Relaxed surfaces of RhPtSb2 (Pnnm)

Miller indices refer to the conventional cell with roughly a = 5.5 Å, b = 7.1 Å, c = 4.1 Å. A slab's termination, or an adsorbate's site, needn't be the most stable one. Unless it was free, the lattice is the bulk crystal's, which may come from another functional.

A (010) slab (4 Pt, 4 Rh and 8 Sb atoms), relaxed in RPBE:
16
Lattice="4.1253 0 0 0 5.6232 0 0 0 27.5338" pbc="T T F"
Sb 2.063 1.341 7.308
Pt 0 2.83 8.44
Rh 0 0.059 8.586
Sb 2.063 4.207 9.503
Sb 0 1.458 10.813
Pt 2.063 5.597 11.937
Rh 2.063 2.806 12.001
Sb 0 4.197 13.193
Sb 2.063 1.385 14.341
Rh 0 5.618 15.533
Pt 0 2.785 15.597
Sb 2.063 4.269 16.721
Sb 0 1.396 18.03
Rh 2.063 2.87 18.948
Pt 2.063 0.018 19.093
Sb 0 4.153 20.226

A (010) slab with H added as an adsorbate (1 H, 8 Pt, 8 Rh and 16 Sb atoms), relaxed in RPBE with the first 16 atoms held:
33
Lattice="4.1253 5.6232 0 -4.1253 5.6232 0 0 0 27.5338" pbc="T T F"
Sb -2.063 6.964 6.058
Sb 2.063 6.964 6.058
Pt 0 2.83 7.19
Pt 0 8.453 7.19
Rh 0 0.059 7.336
Rh 0 5.682 7.336
Sb -2.063 4.207 8.253
Sb 2.063 4.207 8.253
Sb 0 1.458 9.563
Sb 0 7.081 9.563
Pt -2.063 5.597 10.687
Pt 2.063 5.597 10.687
Rh -2.063 8.43 10.751
Rh 2.063 8.43 10.751
Sb 0 4.197 11.943
Sb 0 9.82 11.943
Sb -2.061 6.995 13.1
Sb 2.064 7.008 13.1
Pt 0.018 2.789 14.338
Rh -4.117 5.616 14.284
Rh -0.004 5.616 14.283
Pt -0.015 8.412 14.339
Sb -2.061 4.244 15.481
Sb 2.064 4.284 15.495
Sb 0.029 1.37 16.752
Sb -0.028 6.993 16.753
Rh 2.062 2.889 17.716
Rh -2.061 2.81 17.805
Pt -2.062 5.594 17.863
Pt 2.063 5.642 18.002
Sb -0.003 4.123 19.034
H 2.065 7.089 18.982
Sb 0.005 9.746 19.032

A (010) slab with H added as an adsorbate (1 H, 8 Pt, 8 Rh and 16 Sb atoms), relaxed in RPBE with the first 16 atoms held:
33
Lattice="4.1253 5.6232 0 -4.1253 5.6232 0 0 0 27.5338" pbc="T T F"
Sb -2.063 6.964 6.058
Sb 2.063 6.964 6.058
Pt 0 2.83 7.19
Pt 0 8.453 7.19
Rh 0 0.059 7.336
Rh 0 5.682 7.336
Sb -2.063 4.207 8.253
Sb 2.063 4.207 8.253
Sb 0 1.458 9.563
Sb 0 7.081 9.563
Pt -2.063 5.597 10.687
Pt 2.063 5.597 10.687
Rh -2.063 8.43 10.751
Rh 2.063 8.43 10.751
Sb 0 4.197 11.943
Sb 0 9.82 11.943
Sb -2.069 7 13.093
Sb 2.069 7 13.093
Rh 0 5.611 14.34
Pt 0 8.398 14.304
Rh 0 11.236 14.266
Pt 0 2.786 14.379
Sb -2.078 4.253 15.469
Sb 2.078 4.253 15.469
Sb 0 1.327 16.749
Sb 0 7.047 16.762
Rh -2.086 2.846 17.717
Rh 2.086 2.846 17.717
Pt -2.072 5.639 17.881
Pt 2.072 5.639 17.881
Sb 0 4.146 18.855
Sb 0 9.763 18.994
H 0 4.311 20.579

A (010) slab with S added as an adsorbate (8 Pt, 8 Rh, 1 S and 16 Sb atoms), relaxed in RPBE with the first 16 atoms held:
33
Lattice="4.1253 5.6232 0 -4.1253 5.6232 0 0 0 27.5338" pbc="T T F"
Sb -2.063 6.964 6.058
Sb 2.063 6.964 6.058
Pt 0 2.83 7.19
Pt 0 8.453 7.19
Rh 0 0.059 7.336
Rh 0 5.682 7.336
Sb -2.063 4.207 8.253
Sb 2.063 4.207 8.253
Sb 0 1.458 9.563
Sb 0 7.081 9.563
Pt -2.063 5.597 10.687
Pt 2.063 5.597 10.687
Rh -2.063 8.43 10.751
Rh 2.063 8.43 10.751
Sb 0 4.197 11.943
Sb 0 9.82 11.943
Sb -2.052 7.039 13.105
Sb 2.054 7.029 13.089
Rh 4.109 5.637 14.241
Rh 0.01 5.638 14.261
Pt -0.029 2.817 14.363
Pt 0.045 8.438 14.427
Sb 2.068 4.334 15.443
Sb -2.064 4.328 15.588
Sb -0.095 1.354 16.708
Sb 0.069 6.886 16.759
Rh -1.968 8.389 17.54
Rh -2.062 2.846 17.787
Pt 2.063 5.521 17.955
Pt -2.221 5.632 18.044
Sb 0.086 3.843 19.112
Sb -0.026 9.652 19.128
S -2.357 7.355 19.69

A (010) slab with S added as an adsorbate (8 Pt, 8 Rh, 1 S and 16 Sb atoms), relaxed in RPBE with the first 16 atoms held:
33
Lattice="4.1253 5.6232 0 -4.1253 5.6232 0 0 0 27.5338" pbc="T T F"
Sb -2.063 6.964 6.058
Sb 2.063 6.964 6.058
Pt 0 2.83 7.19
Pt 0 8.453 7.19
Rh 0 0.059 7.336
Rh 0 5.682 7.336
Sb -2.063 4.207 8.253
Sb 2.063 4.207 8.253
Sb 0 1.458 9.563
Sb 0 7.081 9.563
Pt -2.063 5.597 10.687
Pt 2.063 5.597 10.687
Rh -2.063 8.43 10.751
Rh 2.063 8.43 10.751
Sb 0 4.197 11.943
Sb 0 9.82 11.943
Sb -2.059 6.998 13.1
Sb 2.059 6.998 13.1
Pt 0 2.806 14.341
Rh 0 5.623 14.34
Pt 0 8.419 14.319
Rh 0 11.231 14.256
Sb -2.05 4.253 15.535
Sb 2.05 4.253 15.535
Sb 0 1.298 16.639
Sb 0 7.172 16.801
Rh -1.918 2.867 17.823
Rh 1.918 2.867 17.823
Pt -2.103 5.657 17.948
Pt 2.103 5.657 17.948
Sb 0 9.704 18.955
S 0 2.799 19.365
Sb 0 5.244 19.529

A (010) slab with S added as an adsorbate (8 Pt, 8 Rh, 1 S and 16 Sb atoms), relaxed in RPBE with the first 16 atoms held:
33
Lattice="4.1253 5.6232 0 -4.1253 5.6232 0 0 0 27.5338" pbc="T T F"
Sb -2.063 6.964 6.058
Sb 2.063 6.964 6.058
Pt 0 2.83 7.19
Pt 0 8.453 7.19
Rh 0 0.059 7.336
Rh 0 5.682 7.336
Sb -2.063 4.207 8.253
Sb 2.063 4.207 8.253
Sb 0 1.458 9.563
Sb 0 7.081 9.563
Pt -2.063 5.597 10.687
Pt 2.063 5.597 10.687
Rh -2.063 8.43 10.751
Rh 2.063 8.43 10.751
Sb 0 4.197 11.943
Sb 0 9.82 11.943
Sb -2.057 6.997 13.099
Sb 2.057 6.997 13.099
Pt 0 2.794 14.303
Rh 0 5.606 14.268
Rh 0 11.22 14.313
Pt 0 8.408 14.414
Sb -2.065 4.268 15.537
Sb 2.065 4.268 15.537
Sb 0 1.414 16.658
Sb 0 6.817 16.746
Rh -1.996 2.84 17.771
Rh 1.996 2.84 17.771
Pt -2.132 5.638 18
Pt 2.132 5.638 18
Sb 0 4.134 19.012
Sb 0 8.626 19.389
S 0 11.106 19.434

A (010) slab with S added as an adsorbate (8 Pt, 8 Rh, 1 S and 16 Sb atoms), relaxed in RPBE with the first 16 atoms held:
33
Lattice="4.1253 5.6232 0 -4.1253 5.6232 0 0 0 27.5338" pbc="T T F"
Sb -2.063 6.964 6.058
Sb 2.063 6.964 6.058
Pt 0 2.83 7.19
Pt 0 8.453 7.19
Rh 0 0.059 7.336
Rh 0 5.682 7.336
Sb -2.063 4.207 8.253
Sb 2.063 4.207 8.253
Sb 0 1.458 9.563
Sb 0 7.081 9.563
Pt -2.063 5.597 10.687
Pt 2.063 5.597 10.687
Rh -2.063 8.43 10.751
Rh 2.063 8.43 10.751
Sb 0 4.197 11.943
Sb 0 9.82 11.943
Sb -2.061 7.005 13.088
Sb 2.066 7.005 13.087
Rh 0.002 5.612 14.322
Pt 0.004 8.399 14.332
Rh 0.002 11.24 14.279
Pt 0 2.789 14.357
Sb -2.066 4.259 15.457
Sb 2.071 4.256 15.456
Sb 0.004 1.341 16.731
Sb 0.004 7.043 16.776
Rh -2.049 2.851 17.688
Rh 2.057 2.851 17.689
Pt -2.073 5.623 17.845
Pt 2.082 5.623 17.844
Sb 0.005 4.145 18.945
Sb 0.004 9.743 18.965
S 0.018 4.348 21.211

A (011) slab (6 Pt, 6 Rh and 12 Sb atoms), relaxed in RPBE:
24
Lattice="5.6232 0 0 0 8.2918 0 0 0 23.8792" pbc="T T F"
Sb 4.185 0.013 7.329
Sb 4.249 4.159 7.329
Pt 0.01 2.044 8.488
Pt 2.801 6.19 8.488
Rh 2.861 2.125 8.553
Rh 5.573 6.271 8.553
Sb 1.46 0.014 9.486
Sb 1.352 4.16 9.486
Sb 4.2 2.11 10.808
Sb 4.235 6.256 10.808
Pt 0 0.041 11.94
Rh 2.812 0.041 11.94
Rh 0 4.187 11.94
Pt 2.812 4.187 11.94
Sb 1.388 2.118 13.071
Sb 1.424 6.264 13.071
Sb 4.163 0.068 14.393
Sb 4.272 4.214 14.393
Rh 0.05 2.103 15.326
Rh 2.762 6.248 15.326
Pt 2.822 2.184 15.391
Pt 5.613 6.33 15.391
Sb 1.438 0.069 16.55
Sb 1.374 4.215 16.55

A (011) slab with H added as an adsorbate (1 H, 12 Pt, 12 Rh and 24 Sb atoms), relaxed in RPBE with the first 28 atoms held:
49
Lattice="5.6232 8.2918 0 -5.6232 8.2918 0 0 0 23.8792" pbc="T T F"
Sb -1.374 4.159 6.079
Sb -1.438 8.305 6.079
Sb 4.185 8.305 6.079
Sb -1.374 12.451 6.079
Pt 0.01 2.044 7.238
Pt -2.822 6.19 7.238
Pt 2.801 6.19 7.238
Pt 0.01 10.336 7.238
Rh -0.05 6.271 7.303
Rh -2.762 10.417 7.303
Rh 2.861 10.417 7.303
Rh -0.05 14.563 7.303
Sb 1.352 4.16 8.236
Sb -4.163 8.306 8.236
Sb 1.46 8.306 8.236
Sb 1.352 12.452 8.236
Sb -1.424 2.11 9.558
Sb -1.388 6.256 9.558
Sb 4.235 6.256 9.558
Sb -1.424 10.402 9.558
Pt 0 0.041 10.69
Pt -2.812 4.187 10.69
Rh 0 4.187 10.69
Pt 2.812 4.187 10.69
Rh -2.812 8.333 10.69
Pt 0 8.333 10.69
Rh 2.812 8.333 10.69
Rh 0 12.479 10.69
Sb 1.394 2.114 11.835
Sb 1.392 10.408 11.837
Sb -4.192 6.262 11.854
Sb 1.392 6.26 11.87
Sb -1.326 4.221 13.112
Sb -1.45 8.351 13.113
Sb 4.158 8.363 13.158
Sb -1.334 12.505 13.159
Rh 0.054 2.115 14.085
Rh 2.751 6.243 14.095
Rh 0.055 10.36 14.09
Pt -2.786 10.455 14.144
Pt 2.834 10.518 14.148
Rh -2.829 6.248 14.179
Pt 0.004 14.632 14.17
Pt -0.024 6.328 14.323
Sb -4.181 8.383 15.349
Sb 1.403 4.182 15.354
H -1.428 6.295 15.36
Sb 1.493 8.389 15.355
Sb 1.346 12.485 15.351

A (011) slab with H added as an adsorbate (1 H, 12 Pt, 12 Rh and 24 Sb atoms), relaxed in RPBE with the first 28 atoms held:
49
Lattice="5.6232 8.2918 0 -5.6232 8.2918 0 0 0 23.8792" pbc="T T F"
Sb -1.374 4.159 6.079
Sb -1.438 8.305 6.079
Sb 4.185 8.305 6.079
Sb -1.374 12.451 6.079
Pt 0.01 2.044 7.238
Pt -2.822 6.19 7.238
Pt 2.801 6.19 7.238
Pt 0.01 10.336 7.238
Rh -0.05 6.271 7.303
Rh -2.762 10.417 7.303
Rh 2.861 10.417 7.303
Rh -0.05 14.563 7.303
Sb 1.352 4.16 8.236
Sb -4.163 8.306 8.236
Sb 1.46 8.306 8.236
Sb 1.352 12.452 8.236
Sb -1.424 2.11 9.558
Sb -1.388 6.256 9.558
Sb 4.235 6.256 9.558
Sb -1.424 10.402 9.558
Pt 0 0.041 10.69
Pt -2.812 4.187 10.69
Rh 0 4.187 10.69
Pt 2.812 4.187 10.69
Rh -2.812 8.333 10.69
Pt 0 8.333 10.69
Rh 2.812 8.333 10.69
Rh 0 12.479 10.69
Sb 1.396 2.124 11.828
Sb -4.214 6.251 11.83
Sb 1.424 6.256 11.845
Sb 1.391 10.412 11.845
Sb -1.333 4.219 13.144
Sb -1.415 8.37 13.13
Sb 4.115 8.353 13.134
Sb -1.327 12.505 13.134
Rh 0.039 2.108 14.083
Rh -2.846 6.238 14.077
Rh 2.769 6.229 14.105
Rh 0.053 10.393 14.11
Pt -0.006 6.345 14.174
Pt -2.775 10.525 14.175
Pt 2.827 10.488 14.167
Pt -0.035 14.6 14.188
Sb -4.166 8.364 15.169
Sb 1.344 4.212 15.331
Sb 1.471 8.361 15.329
Sb 1.376 12.512 15.33
H -4.123 8.368 16.903

A (011) slab with S added as an adsorbate (12 Pt, 12 Rh, 1 S and 24 Sb atoms), relaxed in RPBE with the first 28 atoms held:
49
Lattice="5.6232 8.2918 0 -5.6232 8.2918 0 0 0 23.8792" pbc="T T F"
Sb -1.374 4.159 6.079
Sb -1.438 8.305 6.079
Sb 4.185 8.305 6.079
Sb -1.374 12.451 6.079
Pt 0.01 2.044 7.238
Pt -2.822 6.19 7.238
Pt 2.801 6.19 7.238
Pt 0.01 10.336 7.238
Rh -0.05 6.271 7.303
Rh -2.762 10.417 7.303
Rh 2.861 10.417 7.303
Rh -0.05 14.563 7.303
Sb 1.352 4.16 8.236
Sb -4.163 8.306 8.236
Sb 1.46 8.306 8.236
Sb 1.352 12.452 8.236
Sb -1.424 2.11 9.558
Sb -1.388 6.256 9.558
Sb 4.235 6.256 9.558
Sb -1.424 10.402 9.558
Pt 0 0.041 10.69
Pt -2.812 4.187 10.69
Rh 0 4.187 10.69
Pt 2.812 4.187 10.69
Rh -2.812 8.333 10.69
Pt 0 8.333 10.69
Rh 2.812 8.333 10.69
Rh 0 12.479 10.69
Sb 1.416 2.116 11.846
Sb 1.4 10.409 11.829
Sb -4.237 6.251 11.86
Sb 1.377 6.266 11.911
Sb -1.206 4.275 13.082
Sb -1.495 8.321 13.06
Sb 4.197 8.422 13.182
Sb -1.319 12.488 13.187
Rh 0.073 2.244 14.07
Rh -2.837 6.087 14.099
Rh 2.786 6.252 14.09
Rh 0.083 10.272 14.095
Pt 2.853 10.641 14.114
Pt -2.772 10.39 14.2
Pt 0.005 14.676 14.243
Pt 0.001 6.513 14.424
Sb 1.465 4.215 15.324
Sb 1.654 8.449 15.389
Sb 1.215 12.436 15.357
Sb -3.85 8.24 15.524
S -1.71 6.679 16.147

A (011) slab (12 Pt, 12 Rh and 24 Sb atoms), relaxed in RPBE with the first 28 atoms held:
48
Lattice="5.6232 8.2918 0 -5.6232 8.2918 0 0 0 23.8792" pbc="T T F"
Sb -1.374 4.159 6.079
Sb -1.438 8.305 6.079
Sb 4.185 8.305 6.079
Sb -1.374 12.451 6.079
Pt 0.01 2.044 7.238
Pt -2.822 6.19 7.238
Pt 2.801 6.19 7.238
Pt 0.01 10.336 7.238
Rh -0.05 6.271 7.303
Rh -2.762 10.417 7.303
Rh 2.861 10.417 7.303
Rh -0.05 14.563 7.303
Sb 1.352 4.16 8.236
Sb -4.163 8.306 8.236
Sb 1.46 8.306 8.236
Sb 1.352 12.452 8.236
Sb -1.424 2.11 9.558
Sb -1.388 6.256 9.558
Sb 4.235 6.256 9.558
Sb -1.424 10.402 9.558
Pt 0 0.041 10.69
Pt -2.812 4.187 10.69
Rh 0 4.187 10.69
Pt 2.812 4.187 10.69
Rh -2.812 8.333 10.69
Pt 0 8.333 10.69
Rh 2.812 8.333 10.69
Rh 0 12.479 10.69
Sb 1.387 2.116 11.832
Sb -4.199 6.262 11.833
Sb 1.424 6.262 11.832
Sb 1.386 10.408 11.833
Sb -1.335 4.22 13.143
Sb -1.477 8.365 13.144
Sb 4.146 8.367 13.144
Sb -1.336 12.512 13.144
Rh 0.046 2.096 14.085
Rh -2.858 6.24 14.086
Rh 2.765 6.243 14.086
Pt -0.011 6.35 14.149
Rh 0.046 10.388 14.086
Pt -2.801 10.496 14.15
Pt 2.822 10.498 14.15
Pt -0.012 14.644 14.15
Sb 1.358 4.22 15.317
Sb -4.168 8.365 15.317
Sb 1.455 8.366 15.316
Sb 1.354 12.512 15.318
